Relaxed point defects in Cu2S5Al3PMg (P-4m2)

Each is one defect in a periodic cell, named by the atoms that it adds and removes. Nearby atoms may have rearranged, and its site needn't be the most stable one. Unless it was free, the lattice is the bulk crystal's, which may come from another functional.

One interstitial Mg atom (Al24Cu16Mg9P8S40, charge +2), loosely relaxed in r2SCAN:
97
Lattice="7.5728 7.5728 0 -7.5728 7.5728 0 0 0 16.2251" pbc="T T T"
Cu 0.035 7.584 0.021
Cu 3.786 7.573 0.023
Cu 7.533 7.584 0.023
Cu -0.002 3.794 0.079
Cu 3.783 3.864 0.142
Mg -3.789 7.584 0.144
Cu -0.005 11.367 0.079
Cu 3.784 11.247 0.172
S -1.886 3.805 1.384
S 1.887 3.79 1.379
S -5.772 7.587 1.44
S -1.807 7.585 1.439
S 1.91 7.583 1.355
S 5.661 7.583 1.358
S -1.893 11.361 1.379
S 1.88 11.377 1.384
Al 1.908 1.948 2.731
Al -1.91 5.651 2.733
Al 1.935 5.701 2.668
Al 5.634 5.699 2.669
Al -1.909 9.52 2.732
Al 1.934 9.465 2.67
Al 5.633 9.466 2.671
Al 1.908 13.224 2.73
P -0.024 1.913 4.048
S -3.788 5.689 3.982
S 3.784 5.688 3.968
S -3.787 9.48 3.983
S 3.783 9.479 3.97
P -0.023 13.255 4.047
P 0.022 5.68 4.051
P 0.022 9.492 4.052
Cu -3.787 3.789 5.303
Cu 3.784 3.808 5.302
Cu -3.789 7.583 5.287
Cu 3.784 7.582 5.28
Al -0.008 0.011 5.416
Al -0.002 3.796 5.442
Al 0.005 7.586 5.415
Al -0.002 11.375 5.444
S -5.676 7.586 6.634
S -1.901 7.585 6.632
S 1.902 7.586 6.638
S 5.667 7.586 6.638
S -1.905 3.803 6.669
S 1.902 3.793 6.669
S -1.907 11.365 6.668
S 1.903 11.375 6.668
Mg 1.88 1.89 8.149
Mg -5.692 5.707 8.145
Mg -1.888 5.708 8.146
Mg 1.891 5.702 8.144
Mg 5.676 5.702 8.143
Mg -1.887 9.462 8.149
Mg 1.891 9.469 8.147
Mg 5.675 9.468 8.147
S -0.007 1.902 9.669
S -3.791 5.679 9.658
S 0 5.678 9.665
S 3.784 5.692 9.656
S -3.789 9.493 9.66
S 0.001 9.474 9.669
S 3.783 9.477 9.66
S -0.005 13.251 9.666
Al -3.787 7.586 10.839
Al 0.06 7.574 10.856
Al 3.785 7.584 10.893
Al 7.506 7.574 10.856
Cu -3.789 3.788 11.012
Cu -0.005 3.789 11.02
Cu 3.783 3.813 11.015
Cu 0.002 11.362 11.019
S -1.895 3.77 12.324
S 1.887 3.826 12.318
P -5.725 7.585 12.265
P -1.851 7.586 12.268
P 1.9 7.582 12.296
P 5.668 7.581 12.299
S 1.891 11.345 12.324
S -1.891 11.4 12.317
Al 1.787 1.995 13.595
Al -1.789 5.598 13.605
Cu -3.789 7.521 13.554
Al -1.79 9.57 13.595
Al 1.786 13.172 13.607
Al -1.906 1.932 13.656
Al 1.901 5.659 13.655
Al 1.901 9.506 13.654
Al -1.906 13.231 13.656
S -3.787 5.595 14.902
S -3.787 9.543 14.879
S -0.016 1.921 14.964
S 0.015 5.672 14.97
S 3.783 5.666 14.951
S 0.013 9.495 14.965
S 3.783 9.486 14.952
S -0.019 13.245 14.97

One interstitial Mg atom (Al24Cu16Mg9P8S40, charge +1, atomic moments summing to 0.4 μB), loosely relaxed in r2SCAN:
97
Lattice="7.5728 7.5728 0 -7.5728 7.5728 0 0 0 16.2251" pbc="T T T"
Cu 0.013 7.58 0.033
Cu 7.534 7.582 0.03
Cu 0.013 3.782 0.072
Cu 3.782 7.583 0.058
Cu 0.013 11.378 0.073
Cu 3.82 3.978 0.162
Cu 3.82 11.186 0.161
S -1.863 3.78 1.398
S 1.903 3.801 1.383
S -5.763 7.583 1.446
S -1.85 7.582 1.423
S 1.897 7.583 1.361
S 5.663 7.582 1.378
S -1.862 11.385 1.4
S 1.904 11.365 1.383
Al 1.915 1.946 2.719
Al -1.917 5.649 2.709
Al 1.935 5.702 2.667
Al 5.643 5.704 2.686
Al -1.917 9.516 2.709
Al 1.935 9.464 2.667
Al 5.642 9.46 2.685
Al 1.916 13.219 2.719
S -3.786 5.685 3.98
P 0.014 5.69 4.037
S 3.781 5.688 3.973
S -3.786 9.476 3.979
P 0.014 9.475 4.037
S 3.781 9.474 3.972
P -0.01 1.911 4.055
P -0.01 13.257 4.056
Cu 3.772 3.8 5.294
Cu -3.785 7.58 5.288
Cu 3.778 7.58 5.284
Cu 3.773 11.36 5.296
Al 0.007 0.011 5.424
Al -0.003 3.805 5.43
Al 0 7.582 5.415
Al -0.004 11.36 5.429
S -1.912 3.814 6.645
S -5.665 7.582 6.644
S -1.9 7.583 6.638
S 1.895 7.582 6.642
S 5.666 7.584 6.628
S -1.913 11.35 6.644
S 1.893 3.803 6.667
S 1.893 11.359 6.666
Mg 5.636 5.684 8.121
Mg 5.637 9.482 8.124
Mg 1.874 1.896 8.155
Mg -1.888 5.7 8.153
Mg 1.861 5.704 8.165
Mg -1.889 9.466 8.155
Mg 1.862 9.46 8.166
Mg 1.875 13.268 8.153
S -0.046 1.947 9.617
S -3.789 5.671 9.65
S -0.047 13.211 9.613
S -0.021 5.684 9.692
S 3.762 5.691 9.655
S -3.789 9.493 9.651
S -0.021 9.475 9.692
S 3.762 9.476 9.656
Al -3.823 7.582 10.837
Al 7.48 7.578 10.755
Al 0.009 7.58 10.902
Al 3.762 7.583 10.902
Cu 0.027 3.789 11.034
Cu 3.777 3.811 11.031
Cu 0.024 11.37 11.03
Cu 3.777 11.358 11.032
P -5.789 7.581 12.155
S -1.879 3.769 12.315
P -1.913 7.584 12.324
P 1.878 7.58 12.305
P 5.677 7.582 12.261
S -1.879 11.396 12.314
S 1.905 3.773 12.366
S 1.902 11.384 12.364
Al -1.869 1.924 13.635
Al 1.872 1.882 13.643
Al -1.797 5.575 13.641
Cu -3.923 7.565 13.571
Al -1.797 9.591 13.642
Al -1.873 13.239 13.636
Al 1.859 13.273 13.637
Al 1.918 5.64 13.651
Al 1.919 9.519 13.652
S 3.81 5.719 14.934
S 3.812 9.448 14.932
S 0.005 1.905 14.962
S -3.707 5.457 14.951
S 0.039 5.669 14.972
S 0.04 9.493 14.973
S -3.7 9.716 14.957
S 0.001 13.257 14.963
Mg -3.834 7.588 16.223

One interstitial Al atom (Al25Cu16Mg8P8S40, charge +3), loosely relaxed in r2SCAN:
97
Lattice="7.5728 7.5728 0 -7.5728 7.5728 0 0 0 16.2251" pbc="T T T"
Cu -0.014 0.013 0.03
Cu 0.003 7.585 0.032
Cu 3.782 7.577 0.041
Cu -0.002 3.799 0.083
Cu 3.783 3.862 0.135
Al -3.788 7.579 0.102
Cu -0.006 11.37 0.083
Cu 3.783 11.246 0.161
S -5.656 7.585 1.345
S -1.922 7.585 1.347
S 1.885 7.584 1.345
S 5.679 7.583 1.345
S -1.89 3.79 1.371
S 1.887 3.802 1.37
S -1.894 11.376 1.369
S 1.883 11.363 1.371
Al 1.926 1.981 2.722
Al -1.931 5.614 2.722
Al 1.935 5.71 2.666
Al 5.632 5.71 2.667
Al 1.933 9.456 2.67
Al 5.634 9.455 2.669
Al -1.933 9.555 2.721
Al 1.925 13.186 2.722
P -0.009 1.901 4.022
S -3.789 5.7 3.981
P 0.006 5.692 4.022
S 3.783 5.689 3.962
S -3.789 9.463 3.983
P 0.002 9.472 4.021
S 3.784 9.474 3.963
P -0.011 13.265 4.024
Cu -3.79 3.788 5.29
Cu 3.784 3.801 5.293
Cu -3.789 7.581 5.319
Cu 3.784 7.58 5.28
Al -0.003 0.011 5.415
Al -0.003 3.797 5.418
Al -0.001 7.583 5.415
Al -0.002 11.367 5.418
S -1.902 3.799 6.648
S 1.897 3.795 6.648
S -5.681 7.583 6.642
S -1.896 7.583 6.641
S 1.898 7.583 6.633
S 5.671 7.583 6.633
S -1.901 11.368 6.648
S 1.897 11.372 6.649
Mg -1.893 1.897 8.142
Mg 1.873 1.9 8.147
Mg -1.877 5.694 8.146
Mg 1.891 5.696 8.141
Mg 5.679 5.696 8.142
Mg -1.876 9.472 8.146
Mg 1.891 9.47 8.142
Mg 1.875 13.268 8.147
S -0.009 1.919 9.685
S -3.787 5.681 9.656
S 0.006 5.664 9.684
S 3.785 5.688 9.658
S -3.788 9.496 9.654
S 0.006 9.493 9.684
S 3.786 9.485 9.658
S -0.009 13.237 9.684
Al -3.788 7.589 10.823
Al 0.08 7.577 10.843
Al 7.491 7.577 10.844
Al 3.784 7.586 10.884
Cu -3.789 3.796 11.004
Cu 3.784 3.807 11.008
Cu -0.004 3.792 11.075
Cu 0 11.365 11.075
P -5.737 7.592 12.27
P -1.838 7.592 12.268
P 1.906 7.583 12.301
P 5.663 7.585 12.299
S -1.918 3.794 12.359
S 1.912 3.807 12.357
S -1.916 11.379 12.357
S 1.914 11.366 12.36
Cu -3.785 7.499 13.477
Al 1.747 1.976 13.615
Al -1.744 5.626 13.615
Al -1.75 9.548 13.615
Al 1.741 13.198 13.616
Al -1.913 1.933 13.658
Al 1.914 5.664 13.661
Al 5.656 5.665 13.659
Al 1.91 9.505 13.658
S -0.034 1.923 14.986
S -3.79 5.683 15.006
S 0.033 5.675 14.987
S 3.786 5.666 14.965
S -3.789 9.461 14.988
S 0.031 9.494 14.987
S 3.785 9.484 14.958
S -0.037 13.248 14.988

One interstitial Al atom (Al25Cu16Mg8P8S40, charge +2, atomic moments summing to 0.5 μB), loosely relaxed in r2SCAN:
97
Lattice="7.5728 7.5728 0 -7.5728 7.5728 0 0 0 16.2251" pbc="T T T"
Cu 0.006 0.008 0.034
Cu -0.021 7.582 0.034
Cu 0.005 3.789 0.078
Cu 3.781 7.588 0.081
Cu 0.001 11.368 0.078
Cu 3.797 4.056 0.197
Cu 3.794 11.106 0.2
S -5.612 7.583 1.298
S -1.989 7.582 1.276
S -1.874 3.769 1.39
S 1.885 3.829 1.389
S 1.874 7.588 1.352
S 5.69 7.587 1.355
S 1.882 11.344 1.387
S -1.874 11.405 1.396
Al 1.942 1.957 2.677
Al -5.635 5.641 2.68
Al -1.943 5.645 2.671
Al 1.927 5.722 2.678
Al 5.643 5.723 2.683
Al -1.947 9.524 2.668
Al 1.925 9.452 2.679
Al 5.646 9.451 2.681
P 0.015 1.899 4.016
S -3.786 5.694 3.961
P -0.016 5.705 4.012
S 3.783 5.698 3.968
S -3.787 9.474 3.964
P -0.021 9.468 4.008
S 3.785 9.473 3.965
P 0.012 13.273 4.02
Cu -3.793 3.793 5.289
Cu 3.78 3.802 5.287
Cu -3.787 7.582 5.285
Cu 3.783 7.586 5.289
Al 0.016 0.015 5.412
Al -0.006 3.802 5.4
Al -0.015 7.588 5.41
Al -0.002 11.367 5.4
S -1.901 3.798 6.643
S 1.889 3.803 6.644
S -5.663 7.586 6.641
S -1.909 7.585 6.638
S 1.885 7.584 6.631
S 5.683 7.585 6.627
S -1.899 11.371 6.639
S 1.891 11.366 6.648
Mg -1.89 1.898 8.144
Mg 1.88 1.904 8.148
Mg -5.693 5.695 8.147
Mg -1.885 5.695 8.146
Mg 5.68 5.698 8.14
Mg -1.888 9.476 8.146
Mg 1.873 5.701 8.151
Mg 1.872 9.466 8.153
S 3.78 5.689 9.649
S 3.78 9.477 9.649
S -0.002 1.916 9.677
S -3.788 5.674 9.658
S -0.013 5.669 9.69
S -3.788 9.492 9.661
S -0.016 9.481 9.69
S -0.005 13.234 9.674
Al -3.797 7.582 10.846
Al 7.526 7.573 10.849
Al 0.022 7.575 10.878
Al 3.778 7.582 10.891
Cu 3.783 3.812 11.023
Cu 3.784 11.356 11.019
Cu 0.01 3.787 11.071
Cu -0.001 11.36 11.068
S -1.901 3.776 12.347
P -5.714 7.583 12.282
P -1.895 7.585 12.321
P 1.882 7.576 12.285
P 5.681 7.578 12.276
S 1.908 3.794 12.366
S -1.904 11.382 12.353
S 1.904 11.357 12.356
Al -1.885 1.919 13.648
Cu -3.832 7.483 13.602
Al 1.896 9.494 13.649
Al -1.894 13.24 13.649
Al 1.862 1.963 13.68
Al -1.821 5.587 13.667
Al 1.901 5.66 13.652
Al -1.833 9.567 13.674
Al 1.834 13.179 13.666
S 3.79 5.748 14.933
S 3.791 9.424 14.927
S -0.005 1.915 14.977
S 0.021 5.669 14.981
S 0.02 9.493 14.981
S -0.013 13.245 14.978
S -3.765 5.396 15.061
S -3.758 9.783 15.07
Al -3.819 7.601 16.056

S in place of one Cu atom (Al24Cu15Mg8P8S41, charge +1), loosely relaxed in r2SCAN:
96
Lattice="7.5728 7.5728 0 -7.5728 7.5728 0 0 0 16.2251" pbc="T T T"
Cu -3.779 3.786 0
Cu -0.021 3.787 0.003
Cu 0.022 11.358 0.022
S -1.902 3.787 1.327
S 1.9 3.787 1.275
S -5.682 7.551 1.277
S -1.909 7.573 1.296
S 1.892 7.592 1.276
S 5.665 7.572 1.296
S -1.9 11.358 1.305
S 1.917 11.357 1.324
Al 1.831 1.884 2.515
Al 1.834 5.689 2.518
Al -1.793 9.463 2.546
Al -1.795 13.255 2.546
Al -5.639 5.678 2.597
Al -1.921 5.683 2.601
Al 1.936 9.464 2.598
Al 5.651 9.462 2.599
S 3.784 5.781 3.776
S -3.791 9.362 3.774
S -3.779 5.705 3.902
S 3.795 9.442 3.903
P -0.008 1.899 3.975
P -0.007 5.668 3.977
P 0.036 9.484 3.997
P 0.035 13.238 3.996
S 3.292 3.777 4.635
Cu -3.788 3.787 5.2
Cu -3.757 7.565 5.238
Cu 3.815 7.576 5.233
Al -0.065 3.783 5.388
Al -7.561 7.575 5.355
Al 0.013 7.571 5.352
Al 0.043 11.361 5.433
S -1.96 3.787 6.611
S -5.658 7.582 6.586
S -1.874 7.582 6.595
S 1.914 7.564 6.585
S 5.695 7.563 6.595
S 1.966 11.359 6.615
S -1.746 11.359 6.73
S 1.655 3.787 6.835
Mg -1.87 1.886 8.125
Mg -5.673 5.682 8.125
Mg -1.872 5.686 8.127
Mg 1.901 9.462 8.126
Mg 1.881 5.747 8.203
Mg -5.694 9.4 8.203
Mg -1.836 9.461 8.159
Mg -1.835 13.257 8.158
S -3.774 5.684 9.618
S 3.814 5.683 9.632
S -3.761 9.461 9.632
S 3.802 9.461 9.618
S -0.016 1.878 9.677
S -0.016 5.694 9.676
S 0.041 9.456 9.668
S 0.041 13.263 9.669
Al -7.565 7.567 10.918
Al -3.772 7.569 10.88
Al 0.009 7.578 10.917
Al 3.797 7.576 10.88
Cu -3.78 3.786 10.984
Cu 0.003 3.786 11.018
Cu -3.783 11.359 11
Cu 0.013 11.359 11.015
S -1.893 3.785 12.314
S 1.9 3.785 12.316
P -5.658 7.573 12.273
P -1.893 7.57 12.277
P 1.912 7.572 12.277
P 5.676 7.576 12.275
S -1.888 11.359 12.31
S 1.91 11.36 12.315
Al -1.889 1.937 13.619
Al 1.9 1.933 13.618
Al -1.889 5.634 13.619
Al 1.901 5.638 13.618
Al -1.884 9.509 13.612
Al 1.903 9.509 13.618
Al -1.884 13.21 13.612
Al 1.903 13.21 13.618
S 0.003 1.904 14.917
S -3.78 5.664 14.914
S 0.003 5.669 14.916
S 3.798 5.664 14.907
S -3.776 9.48 14.906
S 0.007 9.486 14.914
S 3.794 9.481 14.914
S 0.006 13.231 14.915
Cu -3.791 7.573 16.178
Cu -0.012 7.579 16.199
Cu 3.783 7.572 16.178
Cu 7.561 7.566 16.198
Cu -3.78 11.359 16.202

S in place of one Mg atom (Al24Cu16Mg7P8S41, charge -2), loosely relaxed in r2SCAN:
96
Lattice="7.5728 7.5728 0 -7.5728 7.5728 0 0 0 16.2251" pbc="T T T"
Cu 0.013 0.017 0.008
Cu -3.781 3.791 0.017
Cu 0.009 3.79 0.005
Cu 3.772 3.779 0.004
Cu 0.027 11.368 0.009
S -1.883 3.779 1.311
S 1.892 3.783 1.324
S -5.662 7.584 1.335
S -1.886 7.586 1.303
S 1.906 7.596 1.314
S 5.681 7.601 1.315
S -1.888 11.374 1.277
S 1.908 11.377 1.332
Al -5.661 5.694 2.645
Al -1.894 5.682 2.588
Al 1.922 5.69 2.602
Al 5.645 5.683 2.589
Al -5.641 9.471 2.645
Al -1.89 9.494 2.585
Al 1.944 9.484 2.623
Al 5.662 9.479 2.645
S -3.743 5.637 3.874
S 3.783 5.694 3.867
S 3.787 9.5 3.931
S -3.731 9.55 3.87
P 0.007 1.916 4.009
P 0.007 5.695 3.966
P 0.02 9.495 3.979
P -0.04 13.261 3.969
Cu -3.51 7.617 5.029
Cu 3.717 7.57 5.19
Cu 3.781 3.856 5.267
Cu 3.77 11.372 5.331
Al -0.003 0.025 5.43
Al 0.086 3.816 5.408
Al 0.031 7.589 5.355
Al 0.018 11.388 5.39
S -5.466 7.29 6.105
S 5.577 7.492 6.526
S -1.855 3.756 6.626
S 1.939 3.802 6.587
S -1.842 7.575 6.605
S 1.893 7.593 6.615
S -1.883 11.35 6.62
S 1.873 11.441 6.692
S -6.468 8.394 7.779
Mg -1.607 1.775 8.056
Mg 1.88 5.619 8.087
Mg -1.915 5.659 8.116
Mg 5.667 5.676 8.13
Mg -5.801 5.974 8.148
Mg 1.918 9.496 8.125
Mg -1.978 9.466 8.161
S 3.882 9.458 9.543
S -3.831 5.719 9.594
S -0.014 5.699 9.637
S 3.764 5.689 9.631
S -3.829 9.499 9.631
S 0.002 9.464 9.626
S -0.069 13.21 9.718
S -0.052 1.953 9.856
Al 3.806 7.601 10.834
Al -3.787 7.653 10.818
Al -0.007 7.585 10.872
Al 7.553 7.582 10.904
Cu 3.789 11.35 10.911
Cu -3.751 11.327 10.98
Cu -0.011 11.313 11.037
Cu -0.004 3.879 11.09
P 1.909 7.59 12.24
S -1.932 3.811 12.333
S 1.923 3.814 12.336
P -5.663 7.565 12.259
P -1.903 7.577 12.258
P 5.652 7.561 12.295
S 1.915 11.362 12.306
S -1.894 11.363 12.354
Al -1.898 1.938 13.608
Al 1.894 1.93 13.595
Al -1.895 5.663 13.621
Al 1.905 5.665 13.617
Al -1.894 9.497 13.618
Al 1.901 9.512 13.602
Al -1.896 13.216 13.644
Al 1.91 13.223 13.609
S 0.002 1.911 14.901
S -3.782 5.677 14.926
S 0.007 5.684 14.913
S 3.782 5.682 14.937
S -3.793 9.471 14.91
S 0.013 9.484 14.907
S 3.784 9.488 14.912
S 0.019 13.257 14.918
Cu -3.787 7.58 16.223
Cu 0.013 7.587 16.222
Cu 3.794 7.593 16.22

S in place of one Mg atom (Al24Cu16Mg7P8S41, charge -4), loosely relaxed in r2SCAN:
96
Lattice="7.5728 7.5728 0 -7.5728 7.5728 0 0 0 16.2251" pbc="T T T"
Cu -3.803 7.605 0.016
Cu 0.024 7.596 0.002
Cu 3.829 7.595 0.007
S -1.857 3.747 1.275
S 1.903 3.77 1.311
S -1.881 7.585 1.289
S 1.92 7.597 1.303
S 5.704 7.586 1.332
S -1.874 11.389 1.284
S 1.899 11.41 1.309
S -5.668 7.598 1.355
Al -1.867 5.654 2.548
Al 1.927 5.68 2.586
Al 5.683 5.684 2.639
Al -1.887 9.493 2.579
Al 1.925 9.509 2.585
Al -1.88 1.895 2.659
Al -5.654 5.711 2.679
Al -5.646 9.478 2.683
S -3.695 5.588 3.813
S 3.77 5.642 3.849
S 3.764 9.533 3.859
S -3.71 9.561 3.863
P 0.015 1.882 4.046
P 0.017 5.673 3.953
P 0.019 9.504 3.966
P -0.007 13.3 4.033
Cu -3.514 7.568 4.928
Cu 3.598 7.58 5.04
Cu -3.773 3.793 5.32
Cu 3.776 3.836 5.337
Al 0.014 7.583 5.33
Al 0.081 3.789 5.417
Al 0.015 11.399 5.398
Al -7.507 7.603 5.645
S -5.334 7.378 6.154
S 5.401 7.63 6.332
S 1.908 3.676 6.645
S -1.852 3.79 6.638
S 1.866 7.537 6.588
S -1.848 7.616 6.568
S 1.897 11.381 6.659
S -1.858 11.46 6.661
Mg 1.956 5.56 8.086
Mg -1.861 5.712 8.108
Mg -5.777 5.915 8.087
Mg 1.873 9.446 8.108
Mg -2.021 9.521 8.133
Mg -1.611 13.512 8.124
S 0.146 0.145 8.158
Mg -1.627 1.818 8.158
S -3.782 5.712 9.578
S 0.046 5.73 9.64
S 3.894 5.711 9.557
S -0.039 9.421 9.62
S -3.91 9.476 9.569
S 3.811 9.464 9.552
S 0.063 12.922 9.9
S -0.2 2.276 10.101
Al 0.036 0.068 10.539
Al -3.791 7.648 10.793
Al 3.831 7.586 10.818
Cu -3.778 3.792 10.906
Al 0.008 7.58 10.888
Cu -3.736 11.334 10.89
Cu 0.006 11.119 11.19
Cu -0.001 4.107 11.31
P -5.699 7.582 12.165
P 1.932 7.589 12.249
P 5.74 7.558 12.171
P -1.907 7.589 12.259
S -1.988 3.886 12.411
S 1.992 3.862 12.359
S -1.934 11.332 12.373
S 1.962 11.329 12.361
Al -1.859 1.915 13.523
Al 1.905 1.921 13.528
Al -5.682 5.688 13.553
Al 1.92 5.685 13.636
Al -1.892 9.491 13.632
Al 1.941 9.492 13.631
Al -1.888 13.252 13.57
Al -1.921 5.711 13.672
S 0.024 1.908 14.856
S -3.831 5.715 14.943
S 0.013 5.695 14.93
S 3.819 5.701 14.932
S -3.805 9.472 14.905
S 0.027 9.488 14.914
S 3.845 9.469 14.906
S 0.01 13.27 14.884
Cu 0.023 0.023 16.218
Cu -3.777 3.792 16.221
Cu 0.034 3.772 16.203
Cu 3.791 3.79 16.22
Cu 0.022 11.394 16.215

S in place of one Mg atom (Al24Cu16Mg7P8S41, charge -3, atomic moments summing to 0.7 μB), relaxed in r2SCAN:
96
Lattice="7.5728 7.5728 0 -7.5728 7.5728 0 0 0 16.2251" pbc="T T T"
Cu -3.788 7.595 0.007
Cu 0.02 7.59 0.009
S -1.876 3.773 1.267
S 1.905 3.789 1.298
S -5.666 7.59 1.326
S -1.883 7.577 1.302
S 1.917 7.591 1.313
S 5.696 7.583 1.306
S -1.885 11.353 1.271
S 1.915 11.367 1.296
Al -1.907 1.906 2.606
Al -5.634 5.683 2.615
Al -1.881 5.657 2.571
Al 1.931 5.68 2.598
Al 5.651 5.665 2.58
Al -5.627 9.484 2.628
Al -1.897 9.479 2.593
Al 1.937 9.489 2.607
S -3.725 5.598 3.835
P 0.01 1.924 3.95
S 3.787 5.651 3.861
S -3.734 9.537 3.877
S 3.789 9.505 3.885
P -0.012 13.229 3.924
P 0.016 5.67 3.965
P 0.019 9.495 3.975
Cu -3.616 7.558 5.009
Cu 3.732 7.563 5.127
Cu -3.78 3.785 5.32
Cu 3.774 3.831 5.334
Al -7.522 7.572 5.325
Al 0.016 7.579 5.341
Al 0.082 3.779 5.412
Al 0.016 11.393 5.396
S -5.509 7.401 6.197
S 5.602 7.607 6.404
S 1.904 3.664 6.64
S -1.849 3.774 6.639
S 1.901 7.547 6.573
S -1.871 7.614 6.565
S 1.893 11.414 6.661
S -1.856 11.475 6.656
Mg 1.98 5.567 8.057
Mg -1.87 5.711 8.098
Mg -5.79 5.942 8.135
Mg -2.037 9.531 8.125
Mg 1.867 9.459 8.091
Mg -1.632 1.836 8.176
Mg -1.594 13.504 8.166
S 0.395 0.5 8.516
S 3.901 5.715 9.55
S 3.799 9.454 9.54
S -3.784 5.72 9.576
S 0.06 5.745 9.6
S -0.047 9.414 9.591
S -3.917 9.491 9.572
S 0.056 12.923 9.849
S -0.386 2.27 10.274
Al -7.557 7.571 10.689
Al 3.821 7.581 10.818
Al -3.796 7.659 10.79
Cu -3.782 3.79 10.902
Al 0.004 7.586 10.871
Cu -3.717 11.343 10.89
Cu 0.002 11.108 11.14
Cu 0.038 4.181 11.282
P 5.705 7.527 12.216
P -5.685 7.573 12.196
P -1.906 7.585 12.244
P 1.922 7.586 12.236
S 1.95 11.335 12.337
S -1.968 3.885 12.388
S 2.008 3.859 12.358
S -1.916 11.329 12.363
Al -1.861 1.914 13.527
Al 1.912 1.923 13.545
Al 1.919 5.689 13.635
Al -1.885 9.484 13.62
Al 1.93 9.494 13.613
Al -1.902 13.218 13.601
Al 1.893 13.243 13.568
Al -1.916 5.717 13.662
S 0.023 1.914 14.855
S -3.82 5.704 14.932
S 0.011 5.697 14.922
S 3.803 5.694 14.943
S -3.793 9.464 14.899
S 0.028 9.475 14.908
S 3.834 9.468 14.885
S 0.01 13.253 14.893
Cu 0.02 0.019 16.199
Cu -3.778 3.784 16.197
Cu 0.025 3.78 16.205
Cu 3.809 7.6 16.223
Cu -3.786 11.351 16.208
Cu 0.023 11.372 16.22

S in place of one Al atom (Al23Cu16Mg8P8S41, charge +1), relaxed in r2SCAN:
96
Lattice="7.5728 7.5728 0 -7.5728 7.5728 0 0 0 16.2251" pbc="T T T"
Cu 0.005 3.786 0.007
Cu 0.013 11.359 0.01
S -1.92 3.786 1.268
S 1.944 3.786 1.263
S -5.66 7.577 1.299
S -1.907 7.584 1.267
S 1.913 7.567 1.299
S 5.666 7.561 1.267
S -1.875 11.358 1.326
S 1.901 11.359 1.336
Al -1.96 5.684 2.534
Al 5.613 9.46 2.534
Al -5.638 5.691 2.613
Al 2.028 5.659 2.555
Al 5.682 5.693 2.596
Al -5.546 9.485 2.555
Al -1.891 9.451 2.596
Al 1.935 9.454 2.613
P 0.022 1.959 3.825
P 0.021 5.614 3.825
S -3.772 5.673 3.905
S 3.836 5.67 3.908
S -3.738 9.475 3.908
S 3.801 9.472 3.905
P 0.014 9.399 3.974
P 0.014 13.319 3.973
S -0.454 3.786 4.858
Cu -3.775 7.573 5.212
Cu 3.798 7.572 5.213
Cu -3.778 11.359 5.314
Al -0.028 11.359 5.312
Cu 3.744 11.359 5.268
Al 0.021 0.09 5.382
Al 0.021 7.483 5.382
S -1.882 7.521 6.582
S 1.919 7.538 6.586
S -5.653 7.605 6.586
S 5.691 7.624 6.582
S -1.864 11.358 6.603
S 1.803 11.358 6.591
S 2.091 3.785 6.7
S -2.459 3.786 7.008
Mg 1.917 1.935 8.134
Mg 1.917 5.636 8.133
Mg -5.642 5.69 8.101
Mg 5.69 5.709 8.098
Mg -1.883 9.435 8.098
Mg 1.932 9.454 8.102
Mg -1.926 5.687 8.215
Mg 5.647 9.457 8.215
S 3.824 5.681 9.649
S -3.749 9.462 9.649
S 0.014 9.46 9.615
S 0.014 13.257 9.615
S 0.021 1.894 9.658
S -3.831 5.727 9.712
S 0.02 5.677 9.658
S 3.742 9.417 9.712
Al 3.778 7.537 10.924
Al -7.565 7.568 10.872
Al -3.794 7.606 10.925
Al 0.009 7.576 10.871
Cu 0.007 3.786 11.017
Cu -3.75 11.358 11.008
Cu 0.004 11.359 10.962
Cu 3.778 11.358 11.007
S -1.893 3.786 12.318
S 1.91 3.786 12.316
P -5.695 7.586 12.29
P -1.876 7.576 12.276
P 1.879 7.558 12.291
P 5.695 7.567 12.276
S -1.865 11.359 12.32
S 1.878 11.358 12.316
Al -1.885 1.929 13.61
Al 1.889 1.94 13.62
Al -1.886 5.642 13.61
Al 1.889 5.631 13.62
Al -1.871 9.502 13.614
Al 1.891 9.501 13.609
Al -1.87 13.215 13.614
Al 1.89 13.216 13.609
S 0.002 1.911 14.928
S -3.788 5.664 14.903
S 0.001 5.66 14.928
S 3.801 5.662 14.9
S -3.772 9.483 14.901
S 0.012 9.481 14.933
S 3.785 9.48 14.902
S 0.013 13.236 14.933
Cu -7.562 7.576 16.201
Cu -3.792 7.575 16.158
Cu 0.011 7.569 16.201
Cu 3.781 7.57 16.159
Cu -3.725 11.359 16.203
Cu 3.746 11.358 16.208
